Relaxed structures: Pm-3m TiRe(111) on R-3m YOF(0001)

3 cells of TiRe(111) on 4 of YOF(0001), with [11-2] along [1-210]; the film is strained by −0.2% and −0.2% in the plane and +0.4% along its normal. The learned potential PET-MAD placed the film on the substrate, for up to three pairs of terminations. DFT then relaxed up to 6 Å on each side of the interface, with the rest of the substrate held and the rest of the film rigid, and the same atoms of each slab alone.

The interface (24 F, 24 O, 21 Re, 21 Ti and 24 Y atoms), relaxed in r2SCAN+rVV10:
114
Lattice="7.5721 0 0 -3.786 6.5576 0 0 0 44.8" pbc="T T F"
F 1.896 1.097 6.92
F 5.682 1.097 6.92
F 0.003 4.375 6.92
F 3.789 4.375 6.92
Y 0 2.186 7.982
Y 3.786 2.186 7.982
Y -1.893 5.464 7.982
Y 1.893 5.464 7.982
O 0.001 0 8.553
O 3.788 0 8.553
O -1.891 3.279 8.553
O 1.895 3.279 8.553
O 0 2.186 10.239
O 3.787 2.186 10.239
O -1.893 5.465 10.239
O 1.894 5.465 10.239
Y -0.001 0.001 10.801
Y 3.785 0.001 10.801
Y -1.894 3.279 10.801
Y 1.892 3.279 10.801
F 1.893 1.093 11.86
F 5.679 1.093 11.86
F 0 4.372 11.86
F 3.786 4.372 11.86
F 0 0 13.217
F 3.786 0 13.217
F -1.893 3.279 13.217
F 1.893 3.279 13.217
Y 1.893 1.093 14.263
Y 5.679 1.093 14.263
Y 0 4.372 14.263
Y 3.786 4.372 14.263
O 0 2.186 14.819
O 3.786 2.186 14.819
O -1.893 5.465 14.819
O 1.893 5.465 14.819
O 1.893 1.093 16.536
O 5.679 1.093 16.536
O 0 4.372 16.536
O 3.786 4.372 16.536
Y 0 2.186 17.091
Y 3.786 2.186 17.091
Y -1.893 5.465 17.091
Y 1.893 5.465 17.091
F 0 0 18.138
F 3.786 0 18.138
F -1.893 3.279 18.138
F 1.893 3.279 18.138
F 0.014 2.19 19.502
F 3.776 2.196 19.502
F -1.893 5.465 19.5
F 1.89 5.451 19.502
Y -0.002 0.014 20.537
Y 5.67 3.269 20.536
Y 0.015 6.555 20.537
Y 1.894 3.28 20.57
O 1.911 1.091 21.118
O 5.68 1.093 21.078
O -0.01 4.36 21.117
O 3.782 4.388 21.117
O -0.022 0.063 22.787
O 5.64 3.227 22.788
O 0.068 6.548 22.789
O 1.894 3.281 22.862
Y 1.881 1.056 23.366
Y 5.682 1.093 23.386
Y -0.027 4.402 23.364
Y 3.827 4.379 23.364
F -1.893 5.465 24.18
F 3.68 1.878 24.56
F -0.21 2.437 24.561
F 2.231 5.529 24.566
Ti 3.339 1.298 26.57
Ti -0.526 3.033 26.573
Ti 2.913 5.518 26.575
Re 0.7 1.038 27.409
Re 4.459 3.356 27.406
Re 0.568 5.457 27.406
Ti 1.908 3.283 28.233
Ti 5.693 1.096 28.261
Ti -1.877 5.467 28.259
Re 3.185 1.115 29.154
Re -0.608 3.262 29.153
Re 3.149 5.473 29.153
Ti 0.657 1.091 30.05
Ti 4.436 3.297 30.049
Ti 0.635 5.466 30.049
Re 5.698 1.102 30.935
Re 1.911 3.288 30.929
Re -1.875 5.473 30.926
Ti 3.173 1.101 31.841
Ti -0.613 3.287 31.841
Ti 3.173 5.473 31.841
Re 0.649 1.101 32.738
Re 4.435 3.287 32.738
Re 0.649 5.473 32.738
Ti 5.698 1.104 33.63
Ti 1.912 3.29 33.63
Ti -1.874 5.476 33.63
Re 3.175 1.105 34.537
Re -0.611 3.291 34.537
Re 3.175 5.477 34.537
Ti 0.652 1.105 35.382
Ti 4.438 3.291 35.382
Ti 0.652 5.477 35.382
Re 5.698 1.103 36.487
Re 1.912 3.289 36.487
Re -1.874 5.474 36.487
Ti 3.179 1.103 37.156
Ti -0.607 3.289 37.156
Ti 3.179 5.475 37.156
Re 0.658 1.106 37.803
Re 4.444 3.292 37.803
Re 0.658 5.478 37.803

The strained slab of Pm-3m TiRe(111) alone (21 Re and 21 Ti atoms), relaxed in r2SCAN+rVV10:
42
Lattice="7.5721 0 0 -3.786 6.5576 0 0 0 25.6" pbc="T T F"
Ti 3.188 1.103 7.234
Ti -0.598 3.289 7.234
Ti 3.188 5.475 7.234
Re 0.664 1.103 8.039
Re 4.45 3.288 8.039
Re 0.664 5.474 8.039
Ti 5.712 1.103 8.852
Ti 1.926 3.289 8.852
Ti -1.86 5.475 8.852
Re 3.188 1.104 9.749
Re -0.598 3.29 9.749
Re 3.188 5.476 9.749
Ti 0.664 1.104 10.657
Ti 4.45 3.29 10.657
Ti 0.664 5.476 10.657
Re 5.714 1.106 11.537
Re 1.927 3.292 11.537
Re -1.859 5.478 11.537
Ti 3.189 1.105 12.446
Ti -0.597 3.29 12.446
Ti 3.189 5.476 12.446
Re 0.665 1.105 13.343
Re 4.451 3.29 13.343
Re 0.665 5.476 13.343
Ti 5.713 1.107 14.235
Ti 1.927 3.293 14.235
Ti -1.859 5.479 14.235
Re 3.191 1.109 15.142
Re -0.595 3.295 15.142
Re 3.191 5.48 15.142
Ti 0.668 1.108 15.987
Ti 4.454 3.294 15.987
Ti 0.668 5.48 15.987
Re 5.714 1.106 17.092
Re 1.928 3.292 17.092
Re -1.858 5.478 17.092
Ti 3.195 1.106 17.761
Ti -0.591 3.292 17.761
Ti 3.195 5.478 17.761
Re 0.674 1.109 18.407
Re 4.46 3.295 18.407
Re 0.674 5.481 18.407

The interface (24 F, 24 O, 21 Re, 21 Ti and 24 Y atoms), relaxed in r2SCAN+rVV10:
114
Lattice="7.5721 0 0 -3.786 6.5576 0 0 0 44.8" pbc="T T F"
F 1.896 1.097 7.077
F 5.682 1.097 7.077
F 0.003 4.375 7.077
F 3.789 4.375 7.077
Y 0 2.186 8.139
Y 3.786 2.186 8.139
Y -1.893 5.464 8.139
Y 1.893 5.464 8.139
O 0.001 0 8.71
O 3.788 0 8.71
O -1.891 3.279 8.71
O 1.895 3.279 8.71
O 0 2.186 10.395
O 3.787 2.186 10.395
O -1.893 5.465 10.395
O 1.894 5.465 10.395
Y -0.001 0.001 10.958
Y 3.785 0.001 10.958
Y -1.894 3.279 10.958
Y 1.892 3.279 10.958
F 1.893 1.093 12.017
F 5.679 1.093 12.017
F 0 4.372 12.017
F 3.786 4.372 12.017
F 0 0 13.374
F 3.786 0 13.374
F -1.893 3.279 13.374
F 1.893 3.279 13.374
Y 1.893 1.093 14.42
Y 5.679 1.093 14.42
Y 0 4.372 14.42
Y 3.786 4.372 14.42
O 0 2.186 14.976
O 3.786 2.186 14.976
O -1.893 5.465 14.976
O 1.893 5.465 14.976
O 1.893 1.093 16.693
O 5.679 1.093 16.693
O 0 4.372 16.693
O 3.786 4.372 16.693
Y 0 2.186 17.248
Y 3.786 2.186 17.248
Y -1.893 5.465 17.248
Y 1.893 5.465 17.248
F 0 0 18.295
F 3.786 0 18.295
F -1.893 3.279 18.295
F 1.893 3.279 18.295
F -0.002 2.187 19.653
F 3.787 2.172 19.659
F -1.881 5.471 19.658
F 1.88 5.471 19.658
Y 3.785 0.001 20.713
Y 1.9 3.29 20.699
Y 5.665 3.28 20.703
Y 3.791 6.546 20.699
O 3.785 4.373 21.232
O 1.887 1.103 21.263
O 5.69 1.091 21.269
O -0.008 4.365 21.27
O 3.781 0.006 22.988
O 1.949 3.324 22.963
O 5.604 3.302 22.971
O 3.804 6.485 22.967
Y 1.888 1.123 23.517
Y 5.707 1.078 23.522
Y -0.022 4.356 23.521
Y 3.783 4.373 23.566
F -0.001 2.188 24.183
F 1.902 5.488 24.712
F 3.73 2.199 24.77
F -1.871 5.428 24.759
Re 1.119 0.301 26.563
Re 5.376 2.196 26.561
Re 1.107 4.138 26.563
Ti 2.735 2.204 27.088
Ti -1.349 4.57 27.097
Ti 2.435 6.425 27.131
Re 0.016 2.217 27.73
Re 3.793 0.023 28.001
Re 3.794 4.393 27.985
Ti 1.269 0.035 28.98
Ti 5.068 2.209 28.978
Ti 1.265 4.389 28.984
Re 6.32 0.019 29.825
Re 2.539 2.214 29.82
Re -1.258 4.399 29.821
Ti 3.795 0.028 30.739
Ti 0.011 2.213 30.699
Ti 3.797 4.397 30.735
Re 1.273 0.028 31.631
Re 5.059 2.214 31.631
Re 1.273 4.4 31.631
Ti 6.321 0.028 32.529
Ti 2.535 2.214 32.529
Ti -1.251 4.4 32.529
Re 3.799 0.028 33.406
Re 0.012 2.214 33.406
Re 3.799 4.4 33.406
Ti 1.275 0.031 34.293
Ti 5.061 2.217 34.293
Ti 1.275 4.403 34.293
Re 6.324 0.031 35.234
Re 2.538 2.217 35.234
Re -1.248 4.403 35.234
Ti 3.802 0.033 36.092
Ti 0.016 2.219 36.092
Ti 3.802 4.405 36.092
Re 1.278 0.03 36.892
Re 5.064 2.215 36.892
Re 1.278 4.401 36.892
Ti 6.326 0.029 37.781
Ti 2.54 2.215 37.781
Ti -1.246 4.401 37.781

The strained slab of Pm-3m TiRe(111) alone (21 Re and 21 Ti atoms), relaxed in r2SCAN+rVV10:
42
Lattice="7.5721 0 0 -3.786 6.5576 0 0 0 25.6" pbc="T T F"
Re 1.135 0.256 7.208
Re 5.325 2.217 7.208
Re 1.142 4.165 7.206
Ti 2.693 2.215 7.857
Ti -1.329 4.537 7.857
Ti 2.453 6.445 7.854
Re 0.009 2.211 8.332
Re 3.798 0.028 8.635
Re 3.796 4.401 8.633
Ti 1.262 0.045 9.633
Ti 5.078 2.214 9.633
Ti 1.262 4.38 9.632
Re 6.314 0.017 10.486
Re 2.546 2.214 10.486
Re -1.257 4.41 10.486
Ti 3.798 0.029 11.403
Ti 0.011 2.215 11.373
Ti 3.797 4.401 11.403
Re 1.274 0.031 12.293
Re 5.06 2.216 12.293
Re 1.274 4.402 12.293
Ti 6.322 0.031 13.19
Ti 2.536 2.216 13.19
Ti -1.25 4.402 13.19
Re 3.8 0.031 14.067
Re 0.014 2.217 14.067
Re 3.8 4.403 14.067
Ti 1.276 0.034 14.954
Ti 5.062 2.219 14.954
Ti 1.276 4.405 14.954
Re 6.325 0.034 15.895
Re 2.539 2.22 15.895
Re -1.247 4.406 15.895
Ti 3.803 0.036 16.753
Ti 0.017 2.222 16.753
Ti 3.803 4.408 16.753
Re 1.279 0.032 17.553
Re 5.065 2.218 17.553
Re 1.279 4.404 17.553
Ti 6.327 0.032 18.442
Ti 2.541 2.218 18.442
Ti -1.245 4.404 18.442
